Relaxed structures: amorphous SiO2/HfO2 with an oxide layer of 75% Pr and 25% Be

Each slab has the added oxide between SiO2 below and HfO2 above. Learned potentials melted, quenched and relaxed it. DFT then relaxed only its middle, for up to 12 steps.

A slab (Be2Hf24O107Pr6Si24), relaxed in r2SCAN:
163
Lattice="10.5 0 0 0 10.5 0 0 0 29" pbc="T T F"
O 0.847 8.879 5.125
O 0.932 1.259 5.341
O 0.265 6.257 5.452
O 2.784 7.264 5.468
Si 1.23 7.497 5.896
O 1.045 3.868 6.046
Si 0.783 10.255 5.976
O 8.918 4.305 6.114
O 5.348 8.243 6.078
O 4.71 5.647 6.205
Si 4.135 7.156 6.325
Si 10.377 4.962 6.359
Si 1.398 2.364 6.47
O 9.794 10.191 6.573
O 8.168 1.87 6.696
O 2.973 2.084 6.772
O 4.761 0.127 6.862
O 6.418 3.913 6.893
O 2.071 10.156 6.995
Si 7.937 3.423 7.069
Si 5.804 9.42 7.146
O 7.31 9.97 7.078
Si 8.584 0.428 7.32
Si 3.33 0.616 7.401
Si 5.347 4.935 7.521
O 1.03 7.616 7.525
O 0.608 2.029 7.851
O 10.328 5.417 7.921
O 3.703 7.353 7.883
O 4.253 4.157 8.43
O 5.888 6.121 8.543
O 8.192 3.64 8.643
O 5.713 8.797 8.65
Si 0.256 6.779 8.69
O 9.165 0.664 8.842
Si 4.938 7.411 8.94
O 3.46 0.611 9.009
Si 10.493 1.49 9.229
O 1.512 6.562 9.706
O 9.571 7.342 9.655
Si 4.09 4.015 10.073
O 10.188 2.861 10.188
Si 8.717 3.669 10.157
O 0.963 0.851 10.319
O 4.182 7.407 10.349
Si 4.035 1.112 10.429
O 5.653 1.402 10.435
O 3.371 2.623 10.523
O 5.624 4.027 10.592
O 8.818 5.138 10.707
Si 2.697 6.666 10.791
O 3.223 5.13 10.856
Si 8.729 6.753 10.992
O 7.838 2.72 11.102
O 7.291 7.399 11.158
Be 0.684 2.044 11.332
Si 6.234 2.688 11.299
O 3.738 0.036 11.582
O 2.324 7.576 12.028
O 9.656 9.995 12.114
Pr 5.466 8.479 12.155
Pr 1.476 9.79 12.24
O 9.555 6.803 12.43
O 1.01 1.985 12.742
O 5.826 2.661 12.819
O 7.025 10.031 13.117
Si 8.651 10.008 13.315
O 5.048 7.058 13.863
Si 9.492 7.052 14.05
O 8.816 8.559 14.203
Pr 5.614 1.084 14.306
O 4.403 9.527 14.367
O 8.893 0.588 14.541
O 1.445 10.11 14.472
O 0.445 7.025 14.738
Pr 0.349 2.044 14.852
O 8.503 6.14 15.022
Si 4.647 8.046 15.041
O 3.661 1.17 15.663
O 2.24 3.364 15.799
O 10.233 4.308 15.775
Pr 1.926 5.689 15.779
O 3.205 7.814 15.8
Hf 2.519 9.892 16.03
O 4.81 3.643 16.125
O 5.817 8.184 16.185
Pr 7.933 9.516 16.192
Si 8.948 5.143 16.272
O 6.724 1.066 16.371
Si 3.55 2.644 16.351
O 7.683 4.09 16.619
O 1.072 0.798 16.753
Be 7.491 2.362 17.001
O 9.335 6.11 17.637
Hf 5.841 4.568 17.661
O 1.599 8.958 17.738
O 6.838 6.31 17.784
O 8.802 2.028 17.86
O 3.721 2.192 17.936
O 4.091 9.663 17.932
O 1.539 6.049 18.045
O 4.322 5.987 18.01
O 9.387 9.378 18.051
O 6.346 2.607 18.188
O 6.645 9.566 18.168
Hf 5.511 7.789 18.254
Hf 5.449 0.752 18.407
Hf 0.094 1.163 18.433
Hf 0.255 7.637 18.442
O 0.996 2.86 18.842
Hf 8.064 5.997 19.514
Hf 2.92 6.079 19.511
Hf 2.745 9.419 19.512
O 6.692 4.481 19.593
O 1.583 0.525 19.693
Hf 2.681 2.379 19.661
Hf 7.882 2.665 19.658
Hf 8.047 9.535 19.659
O 6.881 7.745 19.811
O 6.838 0.797 19.878
O 4.142 7.76 19.925
O 4.12 0.725 20.043
O 3.591 4.215 20.001
O 1.586 7.734 19.959
O 9.411 7.655 20.022
O 9.349 0.744 20.096
O 9.173 4.251 20.068
O 2.905 2.487 21.718
O 8.153 2.485 21.715
O 2.901 5.979 21.72
O 8.15 5.979 21.722
O 2.904 9.478 21.721
O 8.152 9.476 21.72
O 0.178 2.482 21.915
O 5.429 2.48 21.91
O 0.176 5.981 21.923
O 5.427 5.979 21.917
O 0.178 9.478 21.918
O 5.428 9.479 21.915
Hf 4.316 0.73 22.204
Hf 9.566 0.73 22.202
Hf 4.312 4.229 22.203
Hf 9.563 4.23 22.207
Hf 4.313 7.728 22.204
Hf 9.563 7.73 22.21
Hf 1.65 2.481 23.302
Hf 6.9 2.481 23.299
Hf 1.649 5.979 23.307
Hf 6.898 5.978 23.305
Hf 1.649 9.478 23.305
Hf 6.898 9.478 23.303
O 0.503 0.731 23.728
O 2.943 0.732 23.674
O 5.753 0.732 23.728
O 8.192 0.732 23.669
O 0.5 4.228 23.734
O 2.941 4.229 23.677
O 5.751 4.229 23.728
O 8.192 4.229 23.679
O 0.5 7.732 23.738
O 2.94 7.729 23.675
O 5.75 7.73 23.731
O 8.19 7.73 23.68
